Relaxed crystal structures

CaMn3V4O12 (Im-3), relaxed in r2SCAN:
{"group": "Im-3", "cell": {"a": 7.373}, "sites": [["Ca", "2a", 0, 0, 0], ["Mn", "6b", 0, 0.5, 0.5], ["V", "8c", 0.25, 0.25, 0.25], ["O", "24g", 0, 0.1803, 0.3064]]}

MgMn2Rh3O8 (R-3m), relaxed in r2SCAN:
{"group": "R-3m", "cell": {"a": 6.101, "c": 14.479}, "sites": [["Mg", "3a", 0, 0, 0], ["Rh", "9d", 0.5, 0, 0.5], ["Mn", "6c", 0, 0, 0.382], ["O", "6c", 0, 0, 0.2397], ["O", "18h", 0.1534, 0.8466, 0.0889]]}

Mn2VReO6 (P21/c), relaxed in r2SCAN:
{"group": "P2_1/n", "cell": {"a": 5.169, "b": 5.293, "c": 7.569, "beta": 89.88}, "sites": [["Mn", "4e", 0.998, 0.0426, 0.2525], ["V", "2c", 0, 0.5, 0], ["Re", "2b", 0.5, 0, 0], ["O", "4e", 0.1157, 0.4354, 0.2504], ["O", "4e", 0.6853, 0.317, 0.0567], ["O", "4e", 0.6797, 0.3129, 0.436]]}

Mn2AlReO6 (P21/c), relaxed in r2SCAN:
{"group": "P2_1/n", "cell": {"a": 5.104, "b": 5.272, "c": 7.389, "beta": 91}, "sites": [["Mn", "4e", 0.9885, 0.0505, 0.2552], ["Al", "2c", 0, 0.5, 0], ["Re", "2b", 0.5, 0, 0], ["O", "4e", 0.1136, 0.4485, 0.2476], ["O", "4e", 0.6969, 0.3174, 0.0569], ["O", "4e", 0.682, 0.3081, 0.4409]]}

NaMn3Ti4O12 (Im-3), relaxed in r2SCAN:
{"group": "Im-3", "cell": {"a": 7.442}, "sites": [["Na", "2a", 0, 0, 0], ["Mn", "6b", 0, 0.5, 0.5], ["Ti", "8c", 0.25, 0.25, 0.25], ["O", "24g", 0, 0.1858, 0.3069]]}

Mn2AlTi3O8 (R-3m), relaxed in r2SCAN:
{"group": "R-3m", "cell": {"a": 5.965, "c": 14.756}, "sites": [["Al", "3a", 0, 0, 0], ["Ti", "9d", 0.5, 0, 0.5], ["Mn", "6c", 0, 0, 0.3755], ["O", "6c", 0, 0, 0.2415], ["O", "18h", 0.1458, 0.8542, 0.082]]}

LiMn2Ti3O8 (R-3m), relaxed in r2SCAN:
{"group": "R-3m", "cell": {"a": 5.971, "c": 14.782}, "sites": [["Li", "3a", 0, 0, 0], ["Ti", "9d", 0.5, 0, 0.5], ["Mn", "6c", 0, 0, 0.3786], ["O", "6c", 0, 0, 0.2402], ["O", "18h", 0.1526, 0.8474, 0.0941]]}

LiMn2Ti3O8 (R3m), relaxed in r2SCAN:
{"group": "R3m", "cell": {"a": 5.956, "c": 15.145}, "sites": [["Mn", "3a", 0, 0, 0], ["Ti", "9b", 0.4971, 0.5029, 0.5012], ["Mn", "3a", 0, 0, 0.3761], ["Li", "3a", 0, 0, 0.618], ["O", "3a", 0, 0, 0.2388], ["O", "3a", 0, 0, 0.7633], ["O", "9b", 0.1534, 0.8466, 0.094], ["O", "9b", 0.8464, 0.1536, 0.9052]]}

LiMn2Ti3O8 (C2/m), relaxed in r2SCAN:
{"group": "C2/m", "cell": {"a": 10.485, "b": 5.987, "c": 6.079, "beta": 123.98}, "sites": [["Mn", "2a", 0, 0, 0], ["Mn", "2d", 0, 0.5, 0.5], ["Li", "2b", 0, 0.5, 0], ["Ti", "2c", 0, 0, 0.5], ["Ti", "4f", 0.25, 0.25, 0.5], ["O", "4i", 0.2309, 0, 0.6971], ["O", "4i", 0.252, 0, 0.2925], ["O", "8j", 0.0245, 0.2435, 0.2794]]}
